Relaxed point defects in Ag4TeSO4 (P213)

Each is one defect in a periodic cell, named by the atoms that it adds and removes. Nearby atoms may have rearranged, and its site needn't be the most stable one. Unless it was free, the lattice is the bulk crystal's, which may come from another functional.

S in place of one Ag atom (Ag31O32S9Te8, charge +2, atomic moments summing to 0.8 μB), loosely relaxed in r2SCAN:
80
Lattice="8.7415 8.7415 0 8.7415 0 -8.7415 0 8.7415 -8.7415" pbc="T T T"
S 9.047 9.109 -17.07
O 14.975 15.479 -15.509
O 11.102 11.089 -15.139
O 12.715 12.916 -15.109
Ag 8.822 9.779 -14.829
S 11.948 11.937 -14.287
Ag 14.864 13.281 -14.007
Ag 7.717 6.974 -13.498
O 12.922 11.12 -13.514
O 11.123 12.708 -13.315
Ag 8.825 13.104 -12.974
Ag 12.25 14.849 -12.999
O 6.737 9.089 -12.94
O 8.556 10.668 -12.853
Ag 10.618 8.555 -12.179
S 7.603 9.851 -12.004
Te 5.919 5.922 -11.628
Ag 13.257 12.282 -11.359
O 15.486 10.781 -11.284
O 8.411 8.903 -11.202
O 6.826 10.745 -11.156
O 9.026 4.577 -10.792
O 10.773 14.941 -10.753
O 10.711 6.332 -10.681
Ag 4.059 7.688 -10.566
O 9.137 13.149 -10.628
Ag 12.967 7.93 -10.526
Te 11.565 10.319 -10.283
Te 2.951 10.191 -10.194
S 9.811 5.484 -9.91
Ag 6.936 4.107 -9.776
S 9.941 14.143 -9.845
Ag 6.981 12.98 -9.536
Ag 14.102 10.434 -9.17
O 8.87 6.284 -9.088
O 9.016 15.009 -9.08
O 10.611 4.606 -8.975
Ag 5.361 10.616 -8.985
O 10.785 13.379 -8.881
Ag 8.649 8.659 -8.816
Ag 13.051 4.481 -8.684
Ag 9.662 2.64 -8.646
O 6.259 8.385 -8.585
Ag 13.093 13.007 -8.623
O 4.551 6.675 -8.467
O 14.972 8.39 -8.539
Ag 9.602 11.286 -8.516
O 13.144 6.823 -8.366
Ag 11.282 8.973 -7.879
Ag 2.549 8.751 -7.789
S 5.434 7.566 -7.668
S 14.138 7.624 -7.588
Te 7.13 2.953 -7.285
Te 7.204 11.548 -7.147
Ag 8.44 14.069 -7.052
Ag 8.506 5.299 -6.889
O 4.524 8.503 -6.895
O 6.257 6.81 -6.731
O 13.38 8.578 -6.729
O 11.194 11.162 -6.283
O 4.169 4.14 -6.243
Ag 9.007 9.624 -6.192
Te 10.289 7.193 -5.919
Te 1.534 7.164 -5.752
S 3.284 3.249 -5.424
Ag 6.206 4.679 -5.179
O 4.158 2.411 -4.546
O 2.456 4.122 -4.539
Ag 7.903 6.988 -4.538
Ag 0.077 4.373 -4.442
Ag 4.502 8.803 -4.442
Ag 13.079 8.775 -4.404
O 6.838 9.145 -4.337
O 8.598 10.784 -4.116
Ag 3.56 6.173 -4.032
Ag 10.456 8.403 -3.404
S 7.64 9.937 -3.348
Te 6.013 6.006 -2.727
Ag 4.703 3.531 -2.55
O 8.399 9.004 -2.496

S in place of one Ag atom (Ag31O32S9Te8, charge -2, atomic moments summing to 0.8 μB), loosely relaxed in r2SCAN:
80
Lattice="8.7415 8.7415 0 8.7415 0 -8.7415 0 8.7415 -8.7415" pbc="T T T"
S 8.924 8.99 -17.205
O 14.993 15.459 -15.55
O 11.136 11.151 -15.073
O 12.775 12.947 -15.054
Ag 8.868 9.576 -14.872
S 11.979 11.99 -14.232
Ag 14.938 13.323 -13.965
Ag 7.825 6.95 -13.361
O 12.936 11.167 -13.437
O 11.164 12.788 -13.272
Ag 8.789 13.021 -13.071
O 6.779 9.087 -12.914
Ag 12.248 14.958 -12.922
O 8.656 10.595 -12.796
Ag 10.587 8.463 -12.109
S 7.655 9.846 -11.982
Te 5.895 5.91 -11.553
Ag 13.323 12.241 -11.278
O 15.467 10.691 -11.224
O 6.871 10.769 -11.166
O 8.387 8.871 -11.13
O 9.24 13.021 -10.755
O 9.079 4.534 -10.702
O 10.678 14.995 -10.744
O 10.745 6.302 -10.591
Ag 4.102 7.837 -10.525
Ag 12.97 7.92 -10.509
Te 11.583 10.294 -10.246
S 9.891 14.076 -9.915
S 9.83 5.469 -9.82
Ag 6.946 4.13 -9.618
Ag 6.957 12.98 -9.544
O 8.823 14.782 -9.18
O 8.839 6.308 -9.088
Ag 14.073 10.525 -8.963
Ag 5.355 10.569 -9.012
O 10.77 13.383 -8.926
O 10.578 4.655 -8.82
Ag 8.686 8.666 -8.774
Ag 12.992 4.365 -8.699
Ag 9.567 2.563 -8.65
Ag 4.377 4.374 -8.594
O 14.722 8.294 -8.642
O 6.321 8.38 -8.575
Ag 9.589 11.299 -8.526
O 4.536 6.77 -8.398
O 13.004 6.68 -8.227
Ag 2.546 8.818 -7.942
Ag 11.296 9.002 -7.834
S 14.043 7.531 -7.575
S 5.457 7.638 -7.616
Te 7.201 11.571 -7.175
Te 7.084 2.981 -7.085
Ag 8.505 14.061 -6.955
Ag 8.451 5.332 -6.887
O 4.631 8.626 -6.869
O 6.269 6.846 -6.695
O 13.344 8.493 -6.67
O 11.163 11.169 -6.362
O 3.861 4.398 -6.28
Ag 8.976 9.639 -6.173
Te 10.27 7.215 -5.91
Te 1.619 7.063 -5.706
S 3.271 3.263 -5.509
Ag 6.114 4.688 -5.148
O 4.401 2.477 -4.933
Ag 7.905 6.97 -4.525
Ag 4.382 8.786 -4.462
O 2.492 3.838 -4.375
Ag 0.189 4.427 -4.362
O 6.706 9.239 -4.444
Ag 4.375 0.192 -4.316
O 8.515 10.807 -4.118
Ag 3.564 6.107 -3.994
Ag 10.515 8.514 -3.422
S 7.553 9.909 -3.408
Te 6.023 6.032 -2.706
O 8.311 8.859 -2.706
Ag 4.735 3.583 -2.637
Te 3.029 1.625 -1.704

S in place of one O atom (Ag32O31S9Te8, charge +2), loosely relaxed in r2SCAN:
80
Lattice="8.7415 8.7415 0 8.7415 0 -8.7415 0 8.7415 -8.7415" pbc="T T T"
O 15.066 15.51 -15.561
O 11.18 11.207 -15.096
O 12.863 12.969 -15.049
Ag 8.953 9.589 -14.931
S 12.041 12.019 -14.241
Ag 14.945 13.311 -13.946
O 12.968 11.177 -13.441
Ag 7.877 6.885 -13.279
O 11.218 12.833 -13.29
Ag 8.885 12.999 -13.197
O 6.791 8.992 -12.988
Ag 12.259 14.976 -12.94
O 8.553 10.62 -12.819
Ag 10.558 8.551 -12.253
S 7.59 9.8 -12.022
Te 5.889 5.915 -11.537
Ag 13.351 12.229 -11.278
O 8.383 8.87 -11.174
O 6.726 10.649 -11.205
O 15.539 10.695 -11.183
O 9.061 4.479 -10.691
O 10.674 6.31 -10.706
S 8.994 12.784 -10.67
O 10.707 15.096 -10.673
Ag 4.187 7.92 -10.581
Ag 12.907 7.85 -10.578
Te 11.634 10.234 -10.28
S 9.818 5.474 -9.874
S 9.958 14.348 -9.68
Ag 6.962 4.115 -9.632
Ag 6.777 12.967 -9.494
O 8.818 6.289 -9.123
O 8.869 15.126 -9.044
O 10.618 4.718 -8.861
Ag 5.218 10.589 -8.892
Ag 14.016 10.568 -8.946
Ag 8.651 8.587 -8.806
Ag 17.374 8.751 -8.829
Ag 12.907 4.454 -8.722
Ag 9.521 11.22 -8.661
O 10.783 13.69 -8.659
Ag 4.395 4.47 -8.624
O 15.028 8.411 -8.619
O 6.295 8.461 -8.561
Ag 9.621 2.571 -8.51
O 13.27 6.771 -8.464
O 4.527 6.829 -8.426
Ag 2.54 8.975 -7.853
Ag 11.292 8.982 -7.863
S 14.214 7.603 -7.662
S 5.473 7.647 -7.618
Te 7.207 2.814 -7.167
Te 7.212 11.551 -7.158
Ag 8.453 5.294 -6.98
Ag 8.476 14.015 -6.891
O 6.321 6.802 -6.778
O 13.404 8.545 -6.838
O 4.668 8.588 -6.785
O 11.163 11.211 -6.378
O 4.081 4.251 -6.269
Ag 8.99 9.635 -6.202
Te 1.537 7.201 -5.896
Te 10.272 7.209 -5.927
S 3.261 3.276 -5.494
Ag 6.198 4.555 -5.202
O 4.199 2.417 -4.708
Ag 7.879 6.887 -4.562
Ag 4.453 0.088 -4.491
O 2.438 4.049 -4.519
Ag 4.478 8.806 -4.436
Ag 0.111 4.281 -4.316
Ag 3.49 6.201 -4.155
O 6.844 9.051 -4.237
O 8.614 10.676 -4.066
Ag 10.588 8.605 -3.538
S 7.653 9.85 -3.274
Te 5.907 5.944 -2.803
Ag 4.629 3.481 -2.605
O 8.449 8.905 -2.44
Te 2.847 1.581 -1.525

S in place of one O atom (Ag32O31S9Te8, charge +1, atomic moments summing to 0.8 μB), loosely relaxed in r2SCAN:
80
Lattice="8.7415 8.7415 0 8.7415 0 -8.7415 0 8.7415 -8.7415" pbc="T T T"
O 15.067 15.512 -15.548
O 11.174 11.194 -15.1
O 12.84 12.969 -15.063
Ag 8.951 9.586 -14.931
S 12.033 12.015 -14.25
Ag 14.929 13.329 -13.932
O 12.969 11.178 -13.456
Ag 7.884 6.888 -13.293
O 11.211 12.82 -13.295
Ag 8.868 13.006 -13.2
O 6.785 8.993 -12.986
Ag 12.275 14.961 -12.934
O 8.55 10.616 -12.808
Ag 10.552 8.522 -12.258
S 7.585 9.796 -12.017
Te 5.915 5.925 -11.515
Ag 13.35 12.24 -11.286
O 8.372 8.861 -11.169
O 6.72 10.644 -11.2
O 15.545 10.697 -11.185
O 9.078 4.472 -10.693
O 10.676 6.314 -10.705
S 9.029 12.791 -10.676
O 10.709 15.113 -10.673
Ag 4.182 7.92 -10.579
Ag 12.906 7.861 -10.57
Te 11.627 10.234 -10.297
S 9.823 5.472 -9.875
S 9.958 14.354 -9.687
Ag 6.962 4.099 -9.621
Ag 6.798 12.961 -9.493
O 8.814 6.284 -9.132
O 8.86 15.129 -9.059
Ag 13.996 10.552 -8.962
O 10.627 4.725 -8.861
Ag 5.221 10.585 -8.909
Ag 8.665 8.589 -8.803
Ag 17.375 8.753 -8.825
Ag 12.925 4.449 -8.715
O 10.791 13.719 -8.655
Ag 4.389 4.463 -8.633
O 15.034 8.405 -8.609
O 6.306 8.458 -8.566
Ag 9.514 11.23 -8.63
Ag 9.606 2.578 -8.5
O 4.534 6.832 -8.423
O 13.266 6.778 -8.443
Ag 2.538 8.976 -7.862
Ag 11.298 8.995 -7.871
S 14.216 7.607 -7.65
S 5.481 7.652 -7.621
Te 7.176 2.8 -7.163
Te 7.182 11.543 -7.132
Ag 8.448 5.275 -6.986
Ag 8.466 13.998 -6.898
O 6.329 6.805 -6.782
O 4.684 8.597 -6.788
O 13.417 8.557 -6.827
O 11.164 11.21 -6.374
O 4.07 4.258 -6.278
Ag 8.996 9.635 -6.205
Te 1.54 7.19 -5.915
Te 10.28 7.2 -5.936
S 3.262 3.28 -5.494
Ag 6.191 4.579 -5.208
O 4.208 2.427 -4.716
Ag 7.883 6.896 -4.576
Ag 4.448 0.089 -4.48
O 2.438 4.049 -4.519
Ag 4.469 8.812 -4.434
Ag 0.099 4.28 -4.313
Ag 3.502 6.203 -4.157
O 6.847 9.059 -4.241
O 8.628 10.671 -4.056
Ag 10.585 8.577 -3.54
S 7.657 9.849 -3.274
Te 5.92 5.944 -2.798
Ag 4.626 3.491 -2.588
O 8.442 8.897 -2.437
Te 2.83 1.576 -1.533

O in place of one Ag atom (Ag31O33S8Te8, charge +1, atomic moments summing to 1.7 μB), loosely relaxed in r2SCAN:
80
Lattice="8.7415 8.7415 0 8.7415 0 -8.7415 0 8.7415 -8.7415" pbc="T T T"
O 9.833 8.5 -15.579
O 15.107 15.539 -15.522
O 11.107 11.195 -14.993
O 12.741 13.015 -15.037
S 11.983 12.038 -14.193
Ag 14.854 13.272 -13.926
O 12.995 11.224 -13.447
Ag 7.729 6.871 -13.282
O 11.194 12.813 -13.192
Ag 13.211 8.872 -13.102
O 6.866 9.048 -13.055
Ag 8.805 12.929 -13.12
Ag 12.235 14.97 -12.896
O 8.685 10.622 -12.72
Ag 10.552 8.548 -12.254
S 7.677 9.796 -12.046
Te 5.852 5.932 -11.49
Ag 13.295 12.241 -11.254
O 8.401 8.769 -11.219
O 6.787 10.602 -11.191
O 15.506 10.729 -11.175
O 10.625 6.35 -10.834
O 9.042 4.504 -10.692
O 9.037 13.335 -10.689
O 10.681 15.127 -10.649
Ag 12.935 7.846 -10.537
Ag 4.049 7.922 -10.519
Te 11.595 10.238 -10.26
S 9.834 5.515 -9.926
S 9.854 14.241 -9.835
Ag 6.966 12.814 -9.607
Ag 6.911 4.21 -9.491
O 8.872 6.338 -9.139
Ag 5.258 10.513 -9.115
O 10.711 4.785 -8.971
O 8.923 15.048 -8.976
Ag 14.019 10.599 -8.914
O 10.681 13.402 -8.924
Ag 8.608 8.681 -8.849
Ag 13.057 4.405 -8.681
Ag 9.574 2.638 -8.637
Ag 4.29 4.449 -8.648
O 15.065 8.448 -8.57
O 6.218 8.417 -8.469
Ag 9.562 11.301 -8.527
O 4.41 6.822 -8.388
O 13.32 6.79 -8.43
Ag 11.267 8.967 -7.857
Ag 2.824 9.529 -7.92
S 5.366 7.603 -7.557
S 14.25 7.638 -7.624
Te 7.268 2.738 -7.151
Te 7.098 11.465 -7.178
Ag 8.482 5.231 -6.994
Ag 8.339 13.893 -6.987
O 13.432 8.562 -6.792
O 6.197 6.736 -6.725
O 4.563 8.527 -6.694
O 11.05 11.29 -6.373
O 3.984 4.322 -6.31
Ag 8.939 9.57 -6.192
Te 10.29 7.159 -5.961
Te 1.409 6.947 -5.796
S 3.17 3.359 -5.517
Ag 6.176 4.567 -5.27
O 4.102 2.505 -4.735
O 2.35 4.175 -4.558
Ag 7.893 6.883 -4.645
Ag 4.486 0.126 -4.416
Ag 8.712 12.993 -4.289
O 6.829 9.033 -4.18
Ag 3.603 6.186 -4.082
O 8.6 10.659 -4.032
Ag 10.544 8.533 -3.562
S 7.627 9.86 -3.225
Te 6.027 5.946 -2.796
Ag 4.67 3.558 -2.635
O 8.413 8.932 -2.36
Te 2.802 1.679 -1.719
Ag 8.76 8.687 -0.079

O in place of one Ag atom (Ag31O33S8Te8, charge +3), loosely relaxed in r2SCAN:
80
Lattice="8.7415 8.7415 0 8.7415 0 -8.7415 0 8.7415 -8.7415" pbc="T T T"
O 9.76 8.572 -15.575
O 15.12 15.549 -15.538
O 11.116 11.164 -14.983
O 12.769 12.973 -15.042
S 11.981 12.027 -14.19
Ag 14.857 13.255 -13.931
O 12.973 11.226 -13.391
Ag 7.686 6.846 -13.238
Ag 4.504 8.828 -13.152
O 11.177 12.828 -13.22
Ag 8.78 12.919 -13.165
Ag 13.255 8.871 -13.085
O 6.868 8.989 -13.002
Ag 12.173 14.95 -12.868
O 8.626 10.658 -12.767
Ag 10.607 8.633 -12.255
S 7.685 9.799 -12.041
Te 5.795 5.897 -11.476
O 8.497 8.807 -11.241
O 15.51 10.735 -11.16
Ag 13.293 12.206 -11.248
O 6.795 10.554 -11.147
O 10.635 6.328 -10.907
O 8.996 4.534 -10.712
O 8.969 13.391 -10.711
O 10.647 15.151 -10.658
Ag 12.894 7.798 -10.54
Ag 3.995 7.904 -10.493
Te 11.634 10.227 -10.195
S 9.846 5.524 -9.969
S 9.837 14.245 -9.851
Ag 6.944 12.817 -9.631
Ag 6.949 4.253 -9.466
O 8.928 6.375 -9.16
Ag 5.255 10.541 -9.083
O 10.723 4.764 -9.035
O 10.672 13.356 -8.995
Ag 8.571 8.71 -8.862
Ag 14.104 10.617 -8.874
O 8.948 15.037 -8.922
Ag 8.832 17.404 -8.847
Ag 4.28 4.423 -8.67
Ag 13.042 4.454 -8.694
Ag 9.613 2.639 -8.609
O 13.38 6.821 -8.49
O 6.198 8.428 -8.468
O 15.078 8.542 -8.513
Ag 9.582 11.297 -8.509
O 4.426 6.795 -8.383
Ag 2.835 9.504 -7.892
Ag 11.231 8.918 -7.821
S 5.366 7.597 -7.552
S 14.265 7.665 -7.618
Te 7.126 11.491 -7.195
Te 7.328 2.791 -7.115
Ag 8.418 5.32 -7.053
Ag 8.393 13.92 -6.964
O 13.392 8.535 -6.783
O 6.219 6.741 -6.727
O 4.547 8.502 -6.68
O 4.033 4.207 -6.368
O 11.05 11.215 -6.389
Ag 8.889 9.554 -6.198
Te 10.257 7.143 -5.923
Te 1.339 7.049 -5.763
S 3.169 3.3 -5.549
Ag 6.11 4.613 -5.28
O 4.065 2.459 -4.708
O 2.355 4.177 -4.644
Ag 7.885 6.854 -4.593
Ag 8.726 12.983 -4.286
Ag 3.62 6.169 -4.192
O 6.848 8.993 -4.127
O 8.595 10.65 -4.036
Ag 10.574 8.596 -3.583
S 7.639 9.861 -3.196
Te 6 5.947 -2.793
Ag 4.686 3.537 -2.669
O 8.448 8.958 -2.321
Te 2.822 1.687 -1.683

O in place of one Ag atom (Ag31O33S8Te8, charge -1), loosely relaxed in r2SCAN:
80
Lattice="8.7415 8.7415 0 8.7415 0 -8.7415 0 8.7415 -8.7415" pbc="T T T"
O 9.866 8.504 -15.568
O 15.074 15.534 -15.543
O 11.156 11.252 -15.096
O 12.764 13.083 -15.046
S 11.999 12.073 -14.25
Ag 14.882 13.352 -13.91
O 13 11.252 -13.5
Ag 7.874 6.886 -13.204
O 11.19 12.82 -13.24
Ag 13.13 8.912 -13.126
Ag 8.815 12.931 -13.109
O 6.853 9.041 -13.018
Ag 12.236 14.968 -12.871
O 8.653 10.635 -12.701
Ag 10.498 8.439 -12.247
S 7.644 9.819 -12.021
Te 5.869 5.969 -11.456
Ag 13.332 12.263 -11.291
O 8.355 8.824 -11.152
O 6.733 10.637 -11.202
O 15.5 10.731 -11.189
O 10.693 6.336 -10.71
O 9.081 13.253 -10.712
O 10.667 15.098 -10.677
O 9.101 4.496 -10.637
Ag 12.925 7.868 -10.542
Ag 4.061 7.964 -10.511
Te 11.562 10.275 -10.324
S 9.837 14.215 -9.855
S 9.86 5.506 -9.843
Ag 6.961 12.823 -9.625
Ag 6.905 4.19 -9.501
O 8.865 6.334 -9.102
Ag 5.223 10.513 -9.079
O 8.858 14.995 -9.054
Ag 13.957 10.614 -8.933
O 10.674 13.413 -8.917
O 10.696 4.787 -8.847
Ag 8.618 8.69 -8.819
Ag 17.37 8.716 -8.752
Ag 13.06 4.406 -8.681
Ag 4.285 4.481 -8.669
Ag 9.575 2.623 -8.565
O 14.972 8.413 -8.615
O 6.246 8.387 -8.524
Ag 9.549 11.308 -8.543
O 4.418 6.832 -8.361
O 13.232 6.771 -8.395
Ag 2.74 9.374 -8.036
Ag 11.277 8.991 -7.878
S 5.401 7.617 -7.566
S 14.194 7.615 -7.629
Te 7.233 2.72 -7.171
Te 7.107 11.494 -7.194
Ag 8.481 5.193 -6.968
Ag 8.349 13.916 -6.931
O 13.404 8.558 -6.787
O 6.237 6.743 -6.743
O 4.644 8.576 -6.719
O 11.094 11.24 -6.351
O 3.994 4.303 -6.312
Ag 8.934 9.591 -6.198
Te 10.287 7.179 -5.956
Te 1.499 6.897 -5.842
S 3.228 3.315 -5.509
Ag 6.191 4.541 -5.259
O 4.207 2.464 -4.78
Ag 7.881 6.892 -4.651
O 2.431 4.08 -4.501
Ag 4.488 0.102 -4.409
Ag 0.036 4.263 -4.266
O 6.792 9.065 -4.216
Ag 3.617 6.223 -4.098
O 8.585 10.666 -4.053
Ag 10.539 8.532 -3.545
S 7.608 9.859 -3.255
Te 6.031 5.941 -2.8
Ag 4.67 3.565 -2.625
O 8.386 8.919 -2.404
Te 2.792 1.714 -1.738

O in place of one Te atom (Ag32O33S8Te7, charge +1, atomic moments summing to 0.8 μB), relaxed in r2SCAN:
80
Lattice="8.7415 8.7415 0 8.7415 0 -8.7415 0 8.7415 -8.7415" pbc="T T T"
O 14.961 15.627 -15.473
O 11.148 11.17 -15.104
Ag 8.814 9.684 -14.986
O 12.58 13.155 -15.017
Te 9.943 7.223 -14.435
S 11.974 12.017 -14.247
Ag 14.943 13.008 -13.701
O 13.112 11.25 -13.648
Ag 12.527 14.997 -13.311
O 11.188 12.61 -13.128
Ag 7.474 6.679 -12.937
O 8.304 10.595 -12.868
Ag 8.855 12.974 -12.939
O 6.648 8.844 -12.578
Ag 10.631 8.703 -12.224
O 14.243 14.365 -12.013
S 7.558 9.786 -11.862
O 15.589 10.763 -11.259
Ag 13.047 12.618 -11.255
O 8.534 8.955 -11.1
O 6.81 10.665 -10.968
O 8.776 4.959 -10.884
Ag 4.493 7.483 -10.838
O 10.66 6.489 -10.72
Ag 12.965 7.977 -10.603
O 9.085 13.174 -10.552
O 10.704 15.001 -10.607
Te 11.628 10.441 -10.301
Te 3.024 9.915 -10.208
S 9.779 5.596 -9.975
Ag 6.753 4.401 -9.873
S 9.833 14.197 -9.752
Ag 6.864 12.979 -9.524
O 10.578 4.529 -9.307
Ag 14.15 10.64 -9.247
O 8.816 15.042 -9.055
O 9.009 6.342 -8.943
Ag 8.681 8.683 -8.753
Ag 5.251 10.626 -8.807
Ag 9.704 2.447 -8.695
O 4.887 6.625 -8.691
O 10.625 13.476 -8.718
Ag 12.944 4.531 -8.614
O 15.023 8.436 -8.621
Ag 4.25 4.344 -8.525
O 6.337 8.519 -8.471
Ag 9.584 11.32 -8.524
O 13.175 6.912 -8.394
Ag 11.308 9.085 -7.891
S 5.576 7.504 -7.696
Ag 2.44 8.751 -7.743
S 14.166 7.726 -7.628
Te 7.253 2.946 -7.418
Te 7.199 11.576 -7.1
Ag 8.673 5.221 -6.858
O 4.546 8.193 -6.865
Ag 8.166 14.145 -6.869
O 6.467 6.723 -6.842
O 13.421 8.752 -6.844
O 4.075 4.352 -6.201
Ag 9.052 9.669 -6.162
O 11.236 11.234 -6.24
Te 10.342 7.235 -5.921
S 3.328 3.34 -5.394
Ag 6.297 4.56 -5.271
O 4.34 2.537 -4.64
Ag 4.338 0.221 -4.494
Ag 7.925 6.884 -4.52
Ag 4.524 8.908 -4.519
O 2.513 4.086 -4.392
Ag 0.191 4.271 -4.433
O 6.909 9.104 -4.302
Ag 3.455 6.327 -4.189
O 8.737 10.661 -4.034
Ag 10.609 8.211 -3.364
S 7.708 9.872 -3.298
Te 5.868 5.884 -2.846
Ag 4.535 3.438 -2.412
O 8.415 8.889 -2.431
Ag 8.638 8.642 -0.084

O in place of one S atom (Ag32O33S7Te8, charge +2, atomic moments summing to 1.7 μB), loosely relaxed in r2SCAN:
80
Lattice="8.7415 8.7415 0 8.7415 0 -8.7415 0 8.7415 -8.7415" pbc="T T T"
O 11.648 11.306 -15.661
O 15.083 15.451 -15.465
O 13.133 12.909 -15.163
Ag 9.037 9.579 -14.939
O 12.361 11.856 -14.686
Ag 14.995 13.369 -13.941
O 10.862 14.3 -13.912
Ag 7.938 6.956 -13.385
Ag 4.514 8.821 -13.056
Ag 13.015 8.92 -13.133
Ag 8.954 13.056 -13.136
O 6.907 9.115 -12.968
O 8.709 10.716 -12.804
Ag 12.591 14.729 -12.796
Ag 10.391 8.256 -12.198
S 7.703 9.945 -12.014
O 12.227 10.858 -11.995
Ag 13.636 12.403 -11.575
Te 6.122 6.059 -11.415
O 6.821 10.833 -11.259
O 8.447 9.031 -11.095
O 15.458 10.706 -11.135
O 9.073 13.304 -10.768
O 10.671 15.149 -10.797
O 10.667 6.284 -10.698
O 9.054 4.476 -10.623
Ag 4.091 7.82 -10.51
Ag 12.731 7.728 -10.45
Te 11.64 10.184 -10.266
S 9.871 14.265 -9.946
S 9.799 5.495 -9.819
Ag 6.928 12.855 -9.616
Ag 6.959 4.061 -9.542
O 8.8 6.37 -9.137
Ag 5.253 10.486 -9.119
O 8.921 15.045 -9.103
O 10.74 13.458 -9.038
Ag 13.954 10.53 -8.886
O 10.591 4.78 -8.789
Ag 9.564 11.337 -8.766
Ag 12.948 4.342 -8.705
Ag 4.316 4.465 -8.748
Ag 8.641 8.726 -8.672
Ag 9.564 2.57 -8.521
O 6.291 8.407 -8.521
O 15.019 8.377 -8.487
O 4.468 6.839 -8.344
O 13.222 6.765 -8.301
Ag 2.544 8.971 -7.911
S 5.435 7.659 -7.555
Ag 11.286 8.622 -7.591
S 14.218 7.57 -7.533
Te 7.24 11.503 -7.248
Te 7.164 2.701 -7.119
Ag 8.136 5.245 -7.06
Ag 8.572 13.914 -6.976
O 6.258 6.801 -6.701
O 13.439 8.509 -6.665
O 4.668 8.633 -6.737
O 11.341 11.122 -6.548
O 4.113 4.263 -6.351
Ag 9.274 9.998 -6.146
Te 1.594 7.145 -5.999
Te 9.861 7.073 -5.789
S 3.346 3.229 -5.604
Ag 6.203 4.396 -5.057
O 4.314 2.41 -4.817
O 2.442 3.919 -4.647
Ag 7.526 6.87 -4.482
Ag 0.139 4.328 -4.287
Ag 3.547 6.169 -4.28
O 6.681 9.117 -4.229
O 8.512 10.696 -4.032
Ag 10.514 8.534 -3.561
S 7.541 9.856 -3.268
Te 5.784 5.862 -2.687
Ag 4.454 3.459 -2.6
O 8.32 8.87 -2.473
Te 2.751 1.506 -1.618
Ag 8.647 8.662 -0.109

O in place of one S atom (Ag32O33S7Te8, charge +4, atomic moments summing to 1.7 μB), loosely relaxed in r2SCAN:
80
Lattice="8.7415 8.7415 0 8.7415 0 -8.7415 0 8.7415 -8.7415" pbc="T T T"
Ag 12.999 13.037 -17.303
O 15.246 15.427 -15.497
O 14.204 12.362 -15.31
Ag 8.859 9.556 -14.938
O 10.801 11.561 -14.937
O 11.495 12.637 -14.643
Ag 14.715 13.779 -13.806
O 10.922 13.342 -13.56
Ag 7.97 6.999 -13.252
Ag 8.723 12.933 -13.199
Ag 4.518 8.763 -13.09
Ag 8.815 4.386 -13.034
O 6.881 9.017 -12.666
O 8.68 10.616 -12.716
Ag 12.326 14.727 -12.597
Ag 10.459 8.2 -12.204
O 12.687 10.732 -12.191
S 7.766 9.868 -11.823
Ag 13.813 12.426 -11.571
Te 6.062 6.139 -11.34
O 8.605 8.959 -10.957
O 15.495 10.659 -11.042
O 6.979 10.76 -10.973
O 8.921 13.274 -10.781
O 10.645 15 -10.832
O 9.203 4.418 -10.692
O 10.867 6.199 -10.71
Te 11.543 10.347 -10.709
Ag 3.957 7.905 -10.485
Ag 12.675 7.881 -10.246
S 9.826 14.135 -9.977
S 9.944 5.42 -9.87
Ag 6.77 13.059 -9.882
Ag 7.055 4.144 -9.543
Ag 5.194 10.371 -9.38
O 8.937 6.297 -9.217
O 10.724 13.238 -9.163
Ag 13.894 10.44 -9.102
O 8.999 14.957 -9.053
Ag 4.383 4.474 -8.765
O 10.7 4.691 -8.812
Ag 8.851 8.618 -8.655
O 6.293 8.447 -8.523
O 15.131 8.367 -8.506
Ag 9.539 2.58 -8.427
O 13.416 6.668 -8.355
O 4.457 6.855 -8.408
Ag 9.814 11.493 -8.013
Ag 11.637 9.165 -7.918
Ag 2.58 9.125 -7.837
S 14.344 7.53 -7.569
S 5.426 7.659 -7.596
Te 6.947 11.658 -7.542
Te 7.055 2.772 -7.159
Ag 8.394 5.269 -7.04
Ag 8.484 13.923 -6.983
O 6.243 6.773 -6.77
O 4.643 8.611 -6.753
O 13.544 8.412 -6.679
O 3.959 4.123 -6.399
O 11.223 10.92 -6.264
Te 10.06 7.508 -6.218
Ag 8.487 9.756 -6.181
Te 1.505 7.155 -6.046
S 3.292 3.149 -5.493
Ag 6.093 4.593 -5.278
O 4.319 2.426 -4.704
Ag 7.801 6.921 -4.695
O 2.42 3.91 -4.554
Ag 3.46 6.104 -4.409
Ag 4.379 8.707 -4.357
O 6.719 9.144 -4.234
O 8.42 10.82 -4.069
Ag 10.538 8.547 -3.712
S 7.567 9.897 -3.263
Te 5.766 6.083 -2.951
Ag 4.319 3.676 -2.554
O 8.431 8.928 -2.544
Te 2.638 1.583 -1.624
Ag 8.744 8.641 -0.17
